Relaxed point defects in SeHg2PoK4 (Amm2)

Each is one defect in a periodic cell, named by the atoms that it adds and removes. Nearby atoms may have rearranged, and its site needn't be the most stable one. Unless it was free, the lattice is the bulk crystal's, which may come from another functional.

One Se vacancy (Hg12K24Po6Se5), relaxed in r2SCAN+rVV10:
47
Lattice="0 13.3649 0 -9.5668 -6.6824 6.8481 9.5668 6.6824 6.8481" pbc="T T T"
Hg 0 0 0.771
Hg 0 4.605 1.072
Hg 0 8.76 1.072
Se 0 2.315 3.212
Se 0 6.682 3.249
Se 0 11.049 3.212
Po -4.774 4.424 4.047
Po 4.774 4.424 4.047
Po -4.774 8.941 4.047
Po 4.774 8.941 4.047
K -1.836 0 4.639
K 1.836 13.365 4.639
K -1.598 4.49 5.024
K 1.598 4.49 5.024
K -1.598 8.875 5.024
K 1.598 8.875 5.024
Hg -4.977 -1.757 6.079
Hg -4.977 1.757 6.079
Hg -6.005 6.682 6.114
Hg 6.005 6.682 6.114
Hg 4.977 11.608 6.079
Hg 4.977 15.122 6.079
Hg 0 1.585 7.306
Hg 0 11.779 7.306
Hg 0 6.682 7.854
K -2.862 4.06 8.5
K 2.862 4.06 8.5
K -2.862 9.305 8.5
K 2.862 9.305 8.5
K -6.674 -4.294 8.644
K -6.674 4.294 8.644
K 6.674 9.071 8.644
K 6.674 17.659 8.644
K -6.633 0 8.766
K -3.06 0 8.786
K 3.06 13.365 8.786
K 6.633 13.365 8.766
Se 0 4.293 9.928
Se 0 9.072 9.928
Po -4.59 6.682 9.962
Po 4.59 6.682 9.962
K -1.637 6.682 11.58
K 1.637 6.682 11.58
K -1.711 2.753 12.158
K 1.711 2.753 12.158
K -1.711 10.612 12.158
K 1.711 10.612 12.158
